Relaxed structures: amorphous Ta50Nb31Hf19 oxide

A learned potential made each cell by melting and quenching, and DFT then relaxed it at 0 K.

A cell of the glass, with its volume free (Hf6Nb9O72Ta15), relaxed in r2SCAN+rVV10:
102
Lattice="11.4172 0 0 0 11.4172 0 0 0 11.4172" pbc="T T T"
Ta 7.315 11.117 0.07
O 4.553 8.967 0.231
O 0.621 0.57 0.354
O 9.849 2.423 0.423
Ta 1.453 4.532 0.621
Hf 7.216 5.892 0.631
O 7.815 9.422 0.651
Ta 8.054 2.859 0.895
O 4.389 1.954 1.089
Ta 10.272 0.661 1.237
O 1.714 2.825 1.223
O 1.591 8.612 1.344
O 8.298 0.799 1.534
Ta 2.32 0.872 1.572
O 2.607 5.852 1.559
O 3.495 10.807 1.59
O 6.074 11.094 1.551
O 8.561 6.928 1.725
O 8.77 4.487 1.842
O 5.667 5.854 1.798
O 10.297 10.179 1.817
O 0.143 5.184 1.979
Hf 8.795 8.87 2.241
Ta 4.931 9.709 2.202
O 6.761 2.861 2.347
Nb 9.976 5.778 2.649
O 4.114 7.968 2.6
Nb 4.042 6.1 2.696
O 1.307 11.041 2.687
O 10.562 7.781 2.791
O 6.713 8.838 2.844
O 10.651 1.358 2.914
Ta 4.992 2.511 2.882
Nb 0.601 9.19 2.958
O 3.047 1.593 3.227
O 4.251 4.145 3.154
O 5.005 10.21 4.045
O 1.547 8.109 4.079
O 8.594 9.575 4.145
O 9.865 5.318 4.395
O 11.107 10.107 4.514
O 5.163 1.794 4.57
O 3.58 6.129 4.58
Ta 6.656 9.431 4.725
Hf 10.917 0.777 4.82
O 5.906 7.719 5.183
Hf 3.231 1.479 5.326
O 1.224 1.391 5.428
O 9.281 1.968 5.384
Ta 2.394 7.046 5.64
O 7.061 11.211 5.606
O 10.535 7.698 5.722
O 0.96 5.885 5.828
O 3.099 8.822 5.943
Ta 9.663 9.291 5.856
O 3.778 11.296 6.241
O 7.819 8.763 6.294
O 9.816 11.2 6.256
Hf 10.405 5.748 6.356
Nb 8.091 1.066 6.491
O 3.782 2.986 6.572
O 5.899 5.048 6.553
Nb 6.725 6.782 6.674
O 8.448 6.159 6.77
O 6.816 2.417 7.063
O 3.15 6.65 7.405
Nb 3.035 9.994 7.404
Ta 5.293 3.465 7.486
O 10.481 4.021 7.507
O 1.299 8.991 7.841
O 9.95 9.13 7.823
O 2.253 0.217 8.228
O 8.49 0.445 8.246
O 6.14 7.496 8.218
O 1.784 4.73 8.296
O 10.964 6.463 8.314
O 4.362 9.5 8.527
O 4.809 4.819 8.842
Nb 0.236 4.088 8.94
Nb 0.107 8.092 8.998
O 4.896 2.279 9.087
Nb 3.303 5.814 9.106
O 11.098 11.217 9.149
Ta 9.324 10.37 9.201
O 0.748 2.334 9.39
O 7.518 9.807 9.658
Ta 1.267 0.526 9.752
Hf 5.753 8.666 9.876
O 3.926 7.313 10.083
O 1.464 7.309 10.18
O 10.35 8.873 10.221
O 1.992 9.996 10.351
O 5.554 11.055 10.4
Ta 4.847 1.356 10.679
O 0.014 4.725 10.736
O 2.737 4.697 10.672
O 6.725 7.193 10.766
O 2.926 0.975 10.889
O 9.236 11.357 10.903
O 7.418 4.157 11.087
O 6.759 1.712 11.182
Ta 2.642 8.543 11.209

A cell of the glass, with its volume free (Hf5Nb9O70Ta15), relaxed in r2SCAN+rVV10:
99
Lattice="11.3174 0 0 0 11.3174 0 0 0 11.3174" pbc="T T T"
Hf 3.575 5.383 0.036
O 6.088 9.954 0.042
Ta 6.703 0.496 0.152
O 3.4 9.895 0.456
O 8.464 0.042 0.646
Hf 9.381 6.943 0.71
O 0.06 2.976 0.852
O 2.364 0.89 1.297
O 7.17 2.109 1.325
O 1.994 5.241 1.429
O 7.348 6.637 1.548
O 4.349 2.812 1.609
Nb 0.065 4.543 1.581
O 9.668 5.291 1.811
O 4.25 5.994 1.878
O 5.691 0.221 2.045
Ta 4.601 10.02 1.964
O 10.826 0.196 2.307
Hf 8.887 1.041 2.335
O 9.615 8.123 2.259
O 5.328 8.427 2.541
Nb 5.804 2.726 2.634
O 0.909 9.558 2.619
Ta 5.972 6.511 2.708
Ta 1.387 0.317 2.845
O 9.81 2.73 3.038
O 6.202 4.503 2.952
Ta 10.294 9.618 3.061
O 3.181 10.4 3.102
Nb 2.723 5.665 3.221
O 8.742 10.636 3.377
O 1.226 2.041 3.504
O 0.793 4.785 3.473
O 1.932 7.316 3.753
O 7.641 1.758 3.883
O 3.125 4.011 3.975
O 5.137 2.009 4.341
O 4.421 6.268 4.307
O 6.887 7.024 4.37
Ta 1.785 9.113 4.507
O 8.64 4.76 4.594
O 10.852 8.952 4.722
O 1.315 10.991 4.682
Ta 9.297 2.973 4.809
Ta 1.471 3.404 4.888
O 3.443 9.115 5.326
O 6.227 10.688 5.274
O 9.959 1.065 5.364
Ta 6.453 1.243 5.428
Ta 8.332 6.379 5.46
O 10.938 3.447 5.572
O 2.26 2.083 5.979
O 10.158 6.607 6.008
O 1.897 4.88 6.107
Hf 5.178 6.547 6.101
O 8.455 8.441 6.106
O 7.807 2.621 6.157
O 1.26 8.658 6.452
O 5.58 8.49 6.643
O 7.153 5.867 6.731
Nb 10.688 8.291 6.74
Ta 7.114 9.628 6.686
O 7.922 0.129 6.936
Nb 10.069 0.557 7.102
O 3.43 6.937 7.057
O 5.767 1.604 7.192
O 4.817 4.868 7.277
Hf 3.256 8.976 7.329
O 10.133 10.014 7.365
O 3.205 11.045 7.406
O 0.519 0.908 7.692
Nb 2.345 1.322 7.759
Ta 2.705 5.07 7.798
O 9.334 1.878 8.23
Nb 7.409 2.007 8.171
O 2.839 3.221 8.167
O 10.802 7.59 8.427
O 7.134 9.491 8.591
O 7.066 3.7 8.816
O 1.274 5.687 8.831
O 6.372 6.812 8.974
O 4.517 9.074 9.016
Nb 5.731 5.104 9.061
O 1.974 8.578 9.109
O 3.833 5.744 9.361
O 7.197 0.91 9.672
O 2.463 1.092 9.715
Ta 0.567 7.157 10.018
Nb 6.504 8.463 10.064
Ta 3.4 8.571 10.463
O 8.063 7.842 10.703
O 4.97 1.297 10.898
O 2.83 3.619 10.876
O 5.494 4.717 10.851
O 11.073 5.781 11.144
O 2.284 7.097 11.097
O 4.915 7.567 11.055
O 10.774 8.228 11.064
Ta 3.229 1.855 11.245

A cell of the glass, with its volume free (Hf6Nb9O72Ta15), relaxed in r2SCAN+rVV10:
102
Lattice="11.1583 0 0 0 11.1583 0 0 0 11.1583" pbc="T T T"
O 7.307 3.487 0.084
O 3.598 0.476 0.206
Ta 1.994 3.543 0.152
O 10.789 11.104 0.164
O 3.839 4.267 0.504
O 4.705 7.232 0.624
O 11.152 7.139 0.73
Ta 6.775 11.057 0.735
O 5.297 9.564 0.835
O 2.263 8.705 0.89
O 8.389 0.719 1.131
O 8.701 5.433 1.348
O 5.594 1.402 1.38
O 0.876 4.391 1.45
Ta 9.492 7.54 1.404
O 2.154 2.193 1.641
Hf 5.92 3.465 1.693
O 7.399 7.846 1.809
Ta 3.84 8.563 1.787
O 9.69 9.325 1.795
Nb 3.651 1.002 1.936
O 10.448 2.045 2.134
Nb 10.025 0.133 2.171
O 5.985 5.426 2.289
O 6.875 10.412 2.594
O 3.39 10.414 2.678
O 3.424 6.903 2.811
O 0.737 11.043 2.791
O 4.44 2.686 2.906
Ta 0.348 3.319 2.956
O 7.443 3.521 2.957
Ta 7.77 5.368 3.145
O 9.296 6.924 3.272
Ta 6.918 8.777 3.457
O 10.288 4.53 3.553
O 5.056 8.567 3.56
O 9.33 11.118 3.83
O 1.957 4.026 3.935
Ta 4.757 6.43 4.039
O 2.894 1.231 4.188
O 6.692 6.79 4.167
O 4.611 4.624 4.328
Nb 1.766 10.675 4.33
Nb 3.38 3.104 4.523
O 0.983 6.684 4.719
O 2.469 9.02 4.734
O 0.313 2.26 4.804
O 0.014 9.758 4.803
Hf 10.271 6.091 4.9
O 8.371 5.167 5.017
O 7.81 9.382 4.973
Nb 9.543 9.945 5.589
O 3.83 6.817 5.695
O 9.707 7.819 5.802
Ta 1.993 7.514 6.044
O 1.559 0.132 6.22
O 9.793 0.431 6.439
O 3.548 3.487 6.365
Ta 10.933 1.961 6.549
O 6.204 4.706 6.461
O 9.423 3.011 6.592
O 6.016 8.049 6.58
O 10.226 5.535 6.931
Hf 8.16 4.56 6.972
O 0.77 8.682 6.997
O 1.675 6.073 7.323
O 3.176 8.734 7.375
Nb 5.067 3.717 7.544
O 6.884 2.635 7.606
Nb 4.761 7.577 7.642
O 9.229 9.387 7.643
O 4.579 1.736 7.729
O 0.587 3.353 7.728
Nb 9.639 7.612 7.742
Ta 1.734 10.178 7.876
O 8.156 6.552 7.99
O 4.582 5.583 8.277
O 0.435 0.672 8.357
Ta 0.454 5.097 8.472
O 3.293 10.881 8.74
O 7.846 4.27 8.997
O 11.069 7.1 8.989
O 5.464 8.102 9.274
Nb 4.127 1.228 9.445
O 8.892 1.632 9.537
Ta 7.166 2.477 9.49
O 5.259 3.394 9.509
O 1.046 9.552 9.499
O 10.068 4.943 9.797
O 2.773 2.399 9.876
O 1.695 4.89 9.929
O 2.949 7.065 9.886
Ta 10.678 1.131 9.978
O 6.1 0.917 10.088
Hf 4.385 5.752 10.352
O 6.466 5.957 10.522
Hf 1.29 7.857 10.476
Ta 8.352 5.31 10.569
O 0.341 2.606 10.657
O 7.498 9.789 10.721
O 8.614 7.289 10.753
Hf 6.501 8.058 10.993

A cell of the glass, with its volume free (Hf5Nb10O70Ta14), relaxed in r2SCAN+rVV10:
99
Lattice="11.1476 0 0 0 11.1476 0 0 0 11.1476" pbc="T T T"
O 9.02 6.837 0.476
O 8.259 9.276 0.533
O 8.647 4.313 0.554
O 10.572 10.697 0.663
Ta 10.149 1.332 0.841
O 0.59 8.424 0.778
O 1.919 0.041 0.897
Ta 7.402 5.849 1.042
O 0.006 5.086 1.114
O 6.299 7.399 1.073
O 3.056 2.653 1.236
O 5.028 9.494 1.183
O 3.48 6.634 1.365
Hf 3.746 4.592 1.459
O 5.796 4.875 1.628
Nb 1.243 9.753 1.861
O 8.73 1.247 2.121
O 0.016 2.356 2.152
Nb 4.373 7.968 2.197
O 2.026 4.37 2.671
O 2.775 8.936 2.666
Ta 0.144 4.177 2.817
O 7.832 5.803 2.943
O 4.461 1.273 3.098
O 11.085 9.927 3.205
O 4.298 3.898 3.331
Hf 2.748 2.487 3.484
O 6.79 2.898 3.606
O 9.425 3.729 3.561
O 5.21 7.04 3.571
O 1.863 0.621 3.721
O 10.81 5.855 3.709
Nb 8.445 1.908 3.827
Hf 5.884 5.032 3.805
O 7.261 0.501 4.301
O 10.24 1.151 4.502
Nb 5.569 1.373 4.499
O 0.862 3.177 4.541
Ta 9.135 5.612 4.523
Ta 0.569 10.941 4.757
O 7.335 4.948 5.241
O 8.828 7.375 5.162
O 3.727 2.345 5.349
O 5.003 10.799 5.313
O 1.466 9.423 5.425
O 4.707 5.211 5.51
O 2.449 6.823 5.721
O 8.742 2.424 5.85
O 6.189 2.643 6.012
Ta 10.76 2.586 5.981
O 9.719 4.564 6.048
O 7.362 9.484 6.152
O 0.832 0.962 6.321
O 10.139 10.201 6.457
Nb 9.017 8.576 6.621
Nb 5.531 9.601 6.62
Nb 4.542 3.384 6.755
Ta 7.78 3.898 6.841
Ta 4.071 6.565 6.785
O 5.976 7.291 6.807
O 10.859 7.631 6.799
Nb 1.473 8.056 6.798
O 3.898 8.572 6.81
O 0.71 3.63 7.216
O 3.219 4.655 7.384
O 6.01 4.569 7.589
O 10.265 1.814 7.872
O 8.213 5.422 7.916
O 1.377 9.663 8.025
O 5.59 10.802 7.997
O 8.277 7.873 8.116
Nb 0.056 10.932 8.075
O 4.607 2.206 8.157
O 2.266 6.889 8.264
O 7.66 2.68 8.377
Ta 6.647 6.458 8.486
O 4.621 6.307 8.664
Ta 0.321 2.957 8.95
O 1.114 0.996 9.118
Nb 2.677 5.173 9.178
O 10.078 10.01 9.245
O 2.308 3.127 9.348
Ta 5.481 1.013 9.46
O 9.769 3.994 9.481
O 6.328 8.05 9.646
O 0.83 4.979 9.722
O 10.589 7.139 9.799
O 3.918 0.59 10.235
Ta 7.81 3.305 10.159
O 6.967 5.307 10.198
O 6.563 10.894 10.368
O 6.142 2.495 10.549
O 3.729 4.864 10.62
O 8.818 1.787 10.71
Ta 10.262 5.508 10.671
Hf 2.311 1.606 10.872
O 0.293 2.361 10.898
Hf 10.023 8.76 10.87
Ta 6.509 9.16 11.142

A cell of the glass, with its volume free (Hf6Nb9O72Ta15), relaxed in r2SCAN+rVV10:
102
Lattice="11.1443 0 0 0 11.1443 0 0 0 11.1443" pbc="T T T"
O 5.447 9.293 0.072
O 4.128 0.192 0.164
Ta 10.989 2.134 0.183
O 7.692 0.069 0.296
O 5.893 2.039 0.57
O 2.074 9.179 0.742
Ta 7.794 2.416 0.927
O 7.758 4.248 0.917
O 1.485 1.839 1.011
Hf 3.528 2.021 1.002
O 1.494 5.805 0.992
Hf 5.95 11.131 1.206
O 4.292 6.119 1.322
O 6.639 6.987 1.482
O 10.794 9.305 1.51
O 10.283 5.767 1.629
O 9.8 2.393 1.791
Nb 8.335 6.077 1.798
O 4.409 8.797 2.424
O 7.202 1.312 2.492
O 4.438 0.645 2.627
O 3.677 3.014 2.741
O 8.784 7.737 2.65
Nb 0.797 5.894 2.854
O 9.351 10.855 2.89
O 6.474 10.177 3.073
Hf 4.265 6.895 3.152
Ta 10.073 9.033 3.179
O 7.955 5.126 3.314
O 0.186 4.285 3.585
O 2.497 6.2 3.58
O 0.028 7.382 3.593
O 0.599 1.251 3.837
Ta 4.568 10.109 3.794
O 2.686 10.405 3.868
Ta 7.915 0.2 3.958
Ta 10.479 2.604 4.021
O 5.444 5.745 4.102
O 8.78 1.89 4.314
Ta 4.426 2.236 4.274
O 6.146 3.048 4.408
O 0.112 9.813 4.602
O 8.597 9.416 4.667
O 5.267 0.425 4.993
Ta 6.851 4.772 4.953
O 4.346 8.516 5.017
Nb 1.385 11.073 5.022
O 3.795 3.596 5.441
O 2.93 1.399 5.522
O 7.232 6.824 5.512
O 8.614 4.498 5.654
O 10.769 2.739 5.835
O 7.636 0.226 5.946
Nb 8.19 8.226 6.112
O 2.35 9.818 6.476
O 0.457 5.442 6.589
O 6.062 4.62 6.74
O 0.709 0.533 6.814
O 9.639 7.382 6.887
Nb 3.824 8.519 6.905
Ta 6.179 0.355 7.1
Ta 3.387 2.629 7.104
Hf 9.68 5.255 7.121
O 2.66 7.019 7.067
O 5.161 9.956 7.114
O 5.261 1.99 7.259
O 1.609 3.328 7.502
O 5.18 7.265 7.532
Ta 1.952 5.332 7.693
O 7.65 8.821 7.749
Nb 10.807 2.134 7.777
O 3.748 4.531 7.915
O 9.561 0.779 8.217
O 2.96 1.106 8.228
O 9.774 3.574 8.191
Ta 5.919 5.731 8.232
O 7.824 5.845 8.173
Nb 1.776 10.718 8.2
O 3.272 9.371 8.74
O 7.031 0.255 8.79
O 0.319 9.715 8.815
O 10.247 6.111 8.985
Hf 8.733 7.561 9.138
O 0.515 1.889 9.429
O 1.611 5.636 9.512
O 6.764 7.407 9.747
Nb 8.684 0.068 9.799
O 5.128 5.541 10.008
O 9.207 9.387 9.985
O 1.923 10.811 10.206
O 8.869 2.063 10.511
O 3.702 7.594 10.521
O 0.285 7.75 10.619
Ta 3.458 9.578 10.71
Ta 10.877 5.914 10.818
O 10.965 3.986 10.874
Hf 3.161 5.447 10.93
Ta 0.379 9.623 10.869
O 10.497 0.201 10.961
O 3.372 3.537 10.962
O 8.963 6.588 10.975
Nb 5.572 7.33 11.139

A cell of the glass, with its volume free (Hf6Nb9O72Ta15), relaxed in r2SCAN+rVV10:
102
Lattice="11.2135 0 0 0 11.2135 0 0 0 11.2135" pbc="T T T"
O 7.508 5.605 0.089
O 3.129 10.027 0.105
O 1.823 1.634 0.355
O 8.93 2.803 0.387
O 1.163 6.977 0.395
O 5.775 7.293 0.524
O 0.486 10.502 0.507
O 4.682 1.656 0.619
Hf 3.903 8.138 0.587
O 3.608 6.096 0.689
O 9.476 7.257 0.824
Nb 3.011 2.92 1.038
O 1.728 4.274 1.122
Ta 7.603 7.604 1.143
O 10.882 1.814 1.515
O 5.094 3.986 1.615
Ta 2.037 6.009 2.009
O 7.27 2.116 2.12
O 2.579 7.889 2.212
O 7.199 9.124 2.229
O 4.558 9.217 2.189
Ta 9.196 2.267 2.317
Ta 11.165 10.723 2.314
O 9.309 0.152 2.514
Nb 5.495 2.294 2.601
O 0.316 5.949 2.643
O 9.473 4.122 2.746
O 5.109 0.503 2.837
O 3.321 2.63 2.848
O 10.955 8.976 2.778
O 7.598 6.667 2.861
O 1.837 10.918 2.894
Ta 5.865 9.996 3.434
Nb 2.85 9.458 3.461
O 2.874 5.304 3.611
O 0.621 3.43 3.977
Ta 10.45 5.075 4.07
O 7.192 11.122 4.161
O 9.114 1.972 4.272
O 5.86 2.835 4.401
O 9.879 6.899 4.388
Nb 7.902 7.565 4.525
O 10.883 10.858 4.46
O 1.771 8.55 4.633
O 4.215 9.994 4.572
Ta 8.998 0.131 4.65
O 6.324 8.534 4.664
Nb 2.101 4.022 4.813
Hf 11.004 8.728 4.935
O 8.953 9.186 4.876
O 0.923 5.669 5.28
O 9.509 4.346 5.505
O 3.544 3.075 5.763
O 7.618 6.528 6.021
Nb 5.405 2.877 6.222
O 8.498 0.136 6.478
O 5.436 0.826 6.471
O 5.884 4.645 6.562
O 1.354 3.83 6.685
O 10.939 7.487 6.744
O 0.384 9.916 6.68
O 10.349 1.759 7.009
O 7.35 2.455 7.065
O 5.141 7.287 7.133
Hf 9.221 3.432 7.267
Ta 0.846 5.728 7.292
O 1.768 1.245 7.42
O 2.154 7.721 7.43
Ta 6.928 0.547 7.489
Ta 0.165 0.405 7.728
Nb 6.602 6.075 7.654
O 10.517 4.948 7.82
O 2.753 5.251 8.031
O 4.614 2.843 8.165
Hf 2.534 2.996 8.177
Ta 0.305 8.578 8.244
O 7.068 9.972 8.207
Ta 3.679 6.957 8.266
O 9.935 10.01 8.412
O 7.88 4.711 8.473
O 7.782 7.363 8.536
O 1.413 9.978 9.035
O 0.717 6.735 9.067
Ta 8.386 9.002 9.147
O 5.297 5.787 9.158
O 6.439 1.028 9.299
O 9.471 2.892 9.261
O 1.204 3.387 9.54
O 0.103 0.91 9.615
O 3.301 1.103 9.567
O 10.154 8.084 9.677
O 3.735 7.98 9.782
Ta 4.974 2.031 9.978
Ta 8.232 4.074 10.338
O 6.426 3.436 10.431
O 3.862 3.692 10.52
Nb 1.927 11.105 10.541
Hf 11.014 2.625 10.701
O 10.223 4.829 10.755
Nb 10.797 6.615 10.833
O 7.827 9.002 10.896
Hf 5.335 5.184 11.204
